Relaxed structures from a DFT study of interstitial F in amorphous In-Ga-Zn oxide (In:Ga:Zn = 1:3:2)

They can include metastable forms and reference structures, such as a clean host or a free molecule. Learned potentials proposed many of the starting structures, and made any amorphous part.

A periodic cell (FGa36In12O96Zn24, charge -1), relaxed in r2SCAN:
169
Lattice="12.8947 0 0 0 12.8947 0 0 0 12.8947" pbc="T T T"
O 11.769 0.209 0.033
Ga 10.687 4.448 0.234
O 9.685 2.894 0.287
O 11.269 8.366 0.263
O 6.344 6.994 0.584
O 3.275 7.454 0.599
O 6.449 12.694 0.713
O 7.005 2.92 0.794
Zn 3.536 3.19 0.778
Ga 8.008 11.556 0.827
Ga 0.759 4.885 0.864
O 12.248 3.695 0.952
O 4.179 10.387 1.069
O 0.95 9.637 1.241
Zn 2.324 11.122 1.179
O 9.143 0.128 1.317
In 5.146 8.542 1.284
Ga 10.205 9.653 1.349
In 6.65 4.973 1.428
O 10.301 5.709 1.52
O 0.327 6.554 1.546
Ga 6.246 1.368 1.605
Ga 10.901 12.57 1.574
O 2.261 4.341 1.74
Ga 11.506 7.085 1.704
Zn 1.87 7.873 1.784
O 0.902 1.513 1.939
O 4.509 1.958 2.031
Zn 8.962 1.982 2.048
O 11.426 10.877 2.017
O 8.584 10.155 2.099
O 10.898 8.387 2.84
Zn 2.469 1.051 2.944
In 12.189 2.522 2.868
O 5.123 4.523 2.896
Zn 4.564 11.203 2.94
O 2.774 12.079 2.86
O 7.91 5.402 3.045
O 7.349 1.691 3.087
O 4.532 7.602 3.067
O 5.999 9.798 3.1
O 11.238 0.572 3.15
Ga 9.683 4.996 3.169
O 10.074 3.167 3.32
In 12.678 9.759 3.273
F 5.622 12.789 3.399
Ga 1.9 4.201 3.525
O 1.356 8.429 3.6
Ga 4.69 2.862 3.662
O 0.095 4.284 3.738
Ga 7.642 10.26 3.657
Ga 4.418 5.973 3.788
O 2.844 2.717 4.075
O 2.644 5.711 4.217
O 10.809 5.943 4.279
O 0.576 11.449 4.257
O 8.206 11.932 4.294
Ga 12.375 0.007 4.51
Ga 7.071 0.569 4.561
Zn 4.683 8.816 4.566
O 0.111 1.674 4.727
Zn 7.208 5.655 4.838
O 3.942 10.636 4.82
Ga 1.817 7.268 4.925
In 10.324 7.868 5.008
Ga 2.332 11.496 4.968
O 5.529 2.208 5.128
O 8.665 9.44 5.061
O 11.412 9.692 5.145
Zn 9.443 2.829 5.349
Ga 12.226 5.028 5.293
O 5.367 5.872 5.373
In 9.767 11.23 5.501
O 2.623 0.303 5.666
O 8.376 6.963 5.724
O 8.223 4.306 5.787
O 0.371 6.576 5.79
O 3.327 7.842 5.8
O 8.106 1.468 5.906
O 5.984 9.094 6.045
O 11.521 12.237 6.035
O 6.047 12.548 5.991
In 1.441 2.092 6.232
O 10.836 4.003 6.202
Zn 6.823 3.116 6.327
Zn 5.214 10.832 6.348
Ga 7.603 8.465 6.378
In 4.381 0.986 6.536
Zn 12.669 10.35 6.458
O 0.451 4.015 6.599
O 1.665 10.522 6.559
Zn 9.454 5.527 6.828
Ga 4.334 6.632 6.757
O 10.789 7.081 6.936
O 3.217 2.633 7.086
Zn 1.166 5.649 7.423
O 9.138 11.786 7.426
O 3.104 5.501 7.539
In 7.323 0.167 7.605
Ga 11.814 3.156 7.608
Zn 11.248 0.222 7.75
O 0.003 1.575 7.723
O 10.35 1.918 8.025
O 6.262 3.803 8.01
O 8.386 8.816 8.044
Ga 2.638 10.03 8.038
O 4.231 10.939 8.021
O 5.53 6.958 8.1
O 12.357 9.458 8.216
O 5.383 1.004 8.312
Ga 11.902 7.625 8.271
Ga 3.241 3.902 8.375
Zn 6.746 5.517 8.653
O 8.692 5.872 8.729
O 3.004 8.36 8.685
Ga 8.514 10.575 8.668
O 6.869 11.337 8.849
O 0.42 6.619 8.893
O 7.737 1.487 9.093
O 11.668 4.268 9.057
Ga 6.108 2.417 9.251
Ga 8.979 7.617 9.341
O 1.742 3.585 9.414
O 11.997 12.258 9.373
Ga 5.28 10.715 9.549
Zn 0.316 1.065 9.582
Ga 9.399 1.921 9.575
Ga 4.586 7.68 9.562
Ga 12.845 10.608 9.58
O 1.789 10.702 9.625
O 10.754 7.46 9.741
O 4.333 3.377 9.808
O 2.142 0.614 9.918
Zn 10.097 4.987 9.883
Zn 1.749 7.556 9.972
O 5.537 9.052 10.243
O 9.418 10.37 10.182
O 6.103 5.904 10.543
Zn 2.796 2.303 10.562
O 9.245 3.423 10.627
In 0.205 4.289 10.569
O 3.421 6.61 10.577
Ga 2.619 11.985 10.775
O 9.844 0.727 10.893
O 4.429 11.658 10.919
O 6.491 3.002 11.032
Ga 5.242 4.367 11.1
O 8.292 7.808 11.05
O 12.697 2.205 11.201
In 10.653 11.782 11.23
O 12.278 10.465 11.334
Zn 11.673 7.228 11.407
O 0.572 7.972 11.463
O 11.313 5.299 11.612
Zn 8.216 9.683 11.569
Ga 7.184 6.628 11.87
Zn 10.939 1.809 12.059
Ga 8.03 3.316 12.085
O 1.462 5.174 12.081
Ga 3.127 6.093 12.305
O 2.659 2.107 12.418
O 1.835 12.055 12.45
O 8.006 5.127 12.603
Ga 0.056 9.321 12.578
Zn 5.284 11.383 12.634
O 4.426 4.72 12.694
In 0.91 1.055 12.806
O 6.896 10.284 12.765
O 9.594 10.754 12.784

A periodic cell (FGa36In12O96Zn24, charge -1), relaxed in HSE06:
169
Lattice="12.8947 0 0 0 12.8947 0 0 0 12.8947" pbc="T T T"
O 11.792 0.206 0.046
Ga 10.69 4.452 0.244
O 9.688 2.907 0.277
O 11.26 8.377 0.268
O 6.327 6.997 0.589
O 3.256 7.424 0.616
O 6.463 12.715 0.715
O 7.026 2.938 0.807
Zn 3.53 3.188 0.775
Ga 8.027 11.582 0.8
Ga 0.752 4.883 0.867
O 12.243 3.698 0.965
O 4.202 10.367 1.065
O 0.939 9.637 1.231
Zn 2.341 11.106 1.176
O 9.166 0.137 1.308
In 5.093 8.502 1.308
In 6.68 4.985 1.444
Ga 10.21 9.667 1.358
O 10.301 5.71 1.524
O 0.301 6.545 1.541
Ga 6.26 1.381 1.602
Ga 10.916 12.567 1.575
O 2.247 4.335 1.738
Ga 11.49 7.095 1.696
Zn 1.825 7.865 1.768
O 0.903 1.518 1.935
O 4.537 1.979 2.017
Zn 8.971 1.986 2.047
O 11.425 10.879 2.046
O 8.581 10.17 2.076
O 10.899 8.389 2.842
In 12.2 2.516 2.87
O 5.142 4.536 2.892
Zn 4.572 11.197 2.949
O 2.776 12.069 2.859
Zn 2.439 1.035 2.977
O 7.928 5.415 3.047
O 11.255 0.579 3.144
O 7.359 1.68 3.087
O 4.535 7.595 3.092
O 6.005 9.786 3.108
Ga 9.694 4.999 3.175
O 10.084 3.172 3.32
In 12.676 9.757 3.284
F 5.624 12.791 3.4
Ga 1.903 4.188 3.52
Ga 4.7 2.869 3.643
O 1.331 8.413 3.597
Ga 7.649 10.259 3.637
O 0.101 4.259 3.751
Ga 4.418 5.964 3.797
O 2.861 2.717 4.055
O 2.644 5.7 4.2
O 10.811 5.942 4.289
O 0.579 11.441 4.266
O 8.213 11.922 4.294
Ga 12.374 12.892 4.505
Ga 7.084 0.559 4.557
Zn 4.694 8.812 4.59
O 0.148 1.647 4.714
Zn 7.216 5.672 4.838
O 3.937 10.63 4.825
Ga 1.817 7.252 4.91
In 10.331 7.869 5.005
O 8.674 9.44 5.044
Ga 2.336 11.496 4.979
O 5.523 2.237 5.124
O 11.409 9.693 5.142
Zn 9.436 2.84 5.349
Ga 12.229 5.014 5.296
O 5.367 5.863 5.376
In 9.761 11.222 5.502
O 2.633 0.305 5.665
O 8.382 6.979 5.72
O 8.223 4.316 5.779
O 0.379 6.551 5.774
O 3.324 7.811 5.791
O 8.101 1.468 5.907
O 11.5 12.243 6.02
O 6.044 12.561 5.983
O 6 9.105 6.056
O 10.836 4.005 6.214
In 1.424 2.074 6.252
Zn 6.829 3.12 6.327
Ga 7.621 8.483 6.371
Zn 5.213 10.84 6.351
In 4.387 1.014 6.507
Zn 12.668 10.354 6.455
O 0.441 3.999 6.61
O 1.665 10.536 6.566
Zn 9.455 5.543 6.821
Ga 4.322 6.604 6.757
O 10.79 7.106 6.928
O 3.19 2.619 7.092
Zn 1.153 5.65 7.421
O 9.114 11.776 7.407
O 3.092 5.477 7.537
In 7.31 0.165 7.598
Ga 11.807 3.16 7.622
Zn 11.248 0.23 7.742
O 12.886 1.576 7.73
O 10.348 1.921 8.046
O 6.322 3.793 8.033
O 8.385 8.82 8.048
Ga 2.635 10.048 8.043
O 4.231 10.938 8.026
O 5.497 6.939 8.111
O 12.355 9.478 8.215
O 5.394 1.031 8.274
Ga 11.889 7.652 8.268
Ga 3.219 3.886 8.38
Zn 6.744 5.523 8.671
O 8.702 5.878 8.732
O 2.983 8.375 8.675
Ga 8.505 10.58 8.665
O 6.861 11.335 8.837
O 0.406 6.649 8.866
O 7.731 1.435 9.121
O 11.68 4.258 9.08
Ga 6.126 2.41 9.254
Ga 8.977 7.618 9.341
O 1.742 3.581 9.44
O 12 12.261 9.366
Ga 4.554 7.699 9.546
Zn 0.318 1.05 9.587
Ga 9.386 1.901 9.586
Ga 12.847 10.619 9.576
O 1.787 10.713 9.627
Ga 5.279 10.719 9.551
O 10.75 7.498 9.74
O 4.339 3.371 9.792
O 2.143 0.607 9.926
Zn 10.09 4.961 9.885
Zn 1.731 7.559 9.963
O 5.511 9.054 10.232
O 9.429 10.395 10.166
Zn 2.812 2.288 10.565
O 9.215 3.412 10.618
In 0.2 4.243 10.597
O 6.101 5.887 10.556
O 3.404 6.64 10.583
Ga 2.625 11.983 10.781
O 9.869 0.721 10.896
O 4.43 11.66 10.92
O 6.481 2.989 11.045
O 8.275 7.806 11.043
Ga 5.237 4.354 11.094
O 12.703 2.189 11.218
In 10.661 11.78 11.221
O 12.287 10.48 11.329
Zn 11.678 7.213 11.392
O 0.558 7.982 11.464
O 11.307 5.289 11.616
Zn 8.265 9.681 11.564
Ga 7.164 6.636 11.872
Zn 10.941 1.793 12.081
Ga 8.023 3.33 12.087
O 1.437 5.177 12.081
Ga 3.111 6.086 12.294
O 2.648 2.106 12.418
O 1.851 12.059 12.456
O 7.991 5.139 12.606
Ga 0.037 9.325 12.574
Zn 5.306 11.388 12.634
O 4.39 4.712 12.662
O 6.949 10.358 12.703
In 0.923 1.044 12.815
O 9.636 10.765 12.786
